Relaxed structures: Pm-3m TmAu(110) on F-43m CdSe(110)

3 cells of TmAu(110) on 2 of CdSe(110), with [1-11] along [001]; the film is strained by +0.5% and +0.5% in the plane and −0.4% along its normal. The learned potential PET-MAD placed the film on the substrate, for up to three pairs of terminations. DFT then relaxed up to 6 Å on each side of the interface, with the rest of the substrate held and the rest of the film rigid, and the same atoms of each slab alone.

The interface (15 Au, 22 Cd, 22 Se and 15 Tm atoms), relaxed in r2SCAN+rVV10:
74
Lattice="0 6.1109 0 -8.6421 0 0 0 0 48" pbc="T T F"
Se -6.476 1.693 6.691
Se -2.155 1.693 6.691
Cd -8.637 0.479 7.423
Cd -4.316 0.479 7.423
Cd -6.477 3.071 8.916
Cd -2.156 3.071 8.916
Se -8.639 4.598 9.086
Se -4.318 4.598 9.086
Cd -8.637 0.041 11.242
Cd -4.316 0.041 11.242
Se -6.477 1.574 11.153
Se -2.156 1.574 11.153
Cd -6.482 3.055 13.348
Cd -2.16 3.055 13.348
Se -4.321 4.583 13.348
Se 0 4.583 13.348
Cd -4.321 0 15.509
Cd 0 0 15.509
Se -6.482 1.528 15.509
Se -2.16 1.528 15.509
Cd -6.482 3.055 17.669
Cd -2.16 3.055 17.669
Se -4.321 4.583 17.669
Se 0 4.583 17.669
Cd -4.321 0 19.83
Cd 0 0 19.83
Se -6.482 1.528 19.83
Se -2.16 1.528 19.83
Cd -6.482 3.055 21.99
Cd -2.16 3.055 21.99
Se -4.321 4.583 21.99
Se 0 4.583 21.99
Cd -4.275 0.068 24.113
Se -6.528 1.455 24.113
Se -2.149 1.597 24.218
Cd -0.089 6.073 24.158
Cd -6.537 3.138 26.114
Se -4.292 4.508 26.175
Se -0.088 4.596 26.339
Cd -2.174 2.921 26.55
Se -6.494 2.052 28.56
Cd -4.737 5.251 28.624
Cd -8.2 5.948 28.623
Se -2.503 1.226 28.65
Tm -4.573 1.708 30.629
Tm -7.518 3.598 30.729
Tm -1.779 5.697 30.856
Au -1.732 2.715 31.222
Au -4.643 4.702 31.245
Au -7.598 0.442 31.306
Au -6.008 2.671 33.127
Au -3.244 0.643 33.219
Tm -0.288 1.677 33.467
Tm -3.179 3.67 33.473
Au -0.278 4.731 33.495
Tm -6.045 5.733 33.499
Au -7.489 0.644 35.878
Tm -4.608 1.662 35.878
Au -1.727 2.681 35.878
Tm -7.489 3.699 35.878
Au -4.608 4.718 35.878
Tm -1.727 5.736 35.878
Tm -0.296 1.66 38.416
Tm -3.176 3.697 38.416
Tm -6.057 5.734 38.416
Au -3.179 0.645 38.601
Au -6.06 2.682 38.601
Au -0.299 4.719 38.601
Au -7.501 0.646 40.786
Au -1.74 2.683 40.786
Au -4.621 4.72 40.786
Tm -4.617 1.666 41.082
Tm -7.498 3.703 41.082
Tm -1.737 5.74 41.082

The strained slab of Pm-3m TmAu(110) alone (15 Au and 15 Tm atoms), relaxed in r2SCAN+rVV10:
30
Lattice="0 6.1109 0 -8.6421 0 0 0 0 24" pbc="T T F"
Tm -4.649 1.592 7.045
Tm -7.53 3.629 7.045
Tm -1.768 5.666 7.045
Au -7.53 0.573 7.272
Au -1.769 2.61 7.272
Au -4.65 4.646 7.272
Au -3.212 0.574 9.486
Au -6.091 2.609 9.487
Au -0.332 4.649 9.487
Tm -0.328 1.592 9.563
Tm -3.209 3.629 9.562
Tm -6.09 5.665 9.563
Au -7.526 0.573 11.987
Tm -4.645 1.591 11.987
Au -1.765 2.61 11.987
Tm -7.526 3.628 11.987
Au -4.645 4.647 11.987
Tm -1.765 5.665 11.987
Tm -0.333 1.589 14.525
Tm -3.214 3.626 14.525
Tm -6.095 5.663 14.525
Au -3.217 0.574 14.71
Au -6.098 2.611 14.71
Au -0.336 4.648 14.71
Au -7.539 0.575 16.895
Au -1.777 2.612 16.895
Au -4.658 4.649 16.895
Tm -4.655 1.595 17.191
Tm -7.535 3.632 17.191
Tm -1.774 5.669 17.191
